Relaxed surfaces of SnNbO4 (C2/c)

Miller indices refer to the conventional cell with roughly a = 9.8 Å, b = 11.9 Å, c = 5.2 Å, beta = 91.0°. A slab's termination, or an adsorbate's site, needn't be the most stable one. Unless it was free, the lattice is the bulk crystal's, which may come from another functional.

A (22-1) slab (16 Nb, 64 O and 16 Sn atoms), relaxed in r2SCAN:
96
Lattice="7.7061 0 0 -1.7221 12.7638 0 0 0 26.9374" pbc="T T F"
O 4.945 9.318 7.219
O 4.853 12.101 7.625
O 1.54 5.932 7.878
O 0.155 3.662 8.036
O 5.513 2.056 8.118
O 0.129 8.493 8.238
Sn 4.505 7.28 8.393
O 3.915 4.44 8.474
Nb 5.489 10.404 8.503
Sn 5.925 3.98 8.621
O -0.392 11.241 8.605
Nb 1.907 4.129 8.658
O 6.436 6.001 8.708
Sn 1.612 10.178 8.664
O 1.942 12.581 8.694
Nb 5.53 0.357 8.832
O 2.256 2.26 9.012
Nb 0.468 6.946 9.067
Sn 1.744 0.377 9.273
O 5.428 8.724 9.708
O 4.161 11.116 9.735
O 7.518 0.882 9.765
O 2.259 7.676 9.85
O 1.317 4.918 10.242
O 6.141 3.593 10.588
O 5.269 0.815 10.748
O 1.513 10.078 10.903
O 0.019 7.542 11.016
O 0.15 12.428 11.144
O 5.111 6.268 11.28
Nb 6.953 1.661 11.542
Sn 5.863 8.131 11.649
Nb 2.031 8.115 11.697
O 0.776 2.678 11.882
O 3.438 4.032 11.912
O -1.262 10.084 11.942
Sn 4.033 11.018 11.895
Sn 3.515 1.66 11.964
O 3.824 8.691 11.974
Nb 5.247 4.61 12.067
Sn 1.425 4.564 12.255
Nb 0.376 10.97 12.281
O 2.122 6.452 12.529
O 7.179 0.249 12.725
O 5.568 2.518 12.748
O -0.454 5.156 12.84
O 2.093 11.975 12.979
O 1.15 9.198 13.244
O 6.017 7.742 13.694
O 5.075 4.965 13.958
O -0.085 11.784 14.098
O 3.321 1.658 14.189
O 1.711 3.927 14.212
O 5.045 10.488 14.409
Nb 6.791 5.97 14.656
Sn 5.742 12.375 14.683
Nb 1.92 12.33 14.87
O 5.452 0.144 15.025
Sn 5.375 2.516 14.973
Sn 3.134 5.922 15.043
O 0.723 6.856 14.996
O 3.343 8.249 14.964
O 0.407 1.498 15.055
Nb 5.136 8.825 15.24
Sn 1.304 8.809 15.289
Nb 1.936 2.515 15.396
O 2.057 10.672 15.657
O 7.018 4.512 15.794
O -0.558 9.398 15.921
O 5.654 6.862 16.035
O 3.621 3.361 16.189
O 2.749 0.583 16.35
O 5.851 12.022 16.696
O 4.908 9.264 17.088
O 1.372 3.294 17.172
O 3.006 5.824 17.203
O 1.739 8.216 17.229
Sn 7.145 3.799 17.664
O 6.634 1.916 17.925
Nb -1.007 9.993 17.871
Nb 3.36 3.819 18.106
O 5.225 4.359 18.244
O 0.731 10.939 18.229
Nb 6.982 0.047 18.28
Sn 2.964 0.196 18.316
O -0.147 5.698 18.332
Sn 5.555 6.762 18.274
Nb 1.678 6.536 18.434
Sn 2.663 9.66 18.544
O 3.253 12.5 18.463
O -0.668 8.447 18.7
O 3.376 2.12 18.82
O 1.028 0.514 18.901
O 5.627 11.008 19.059
O 2.314 4.838 19.312
O 2.222 7.622 19.719
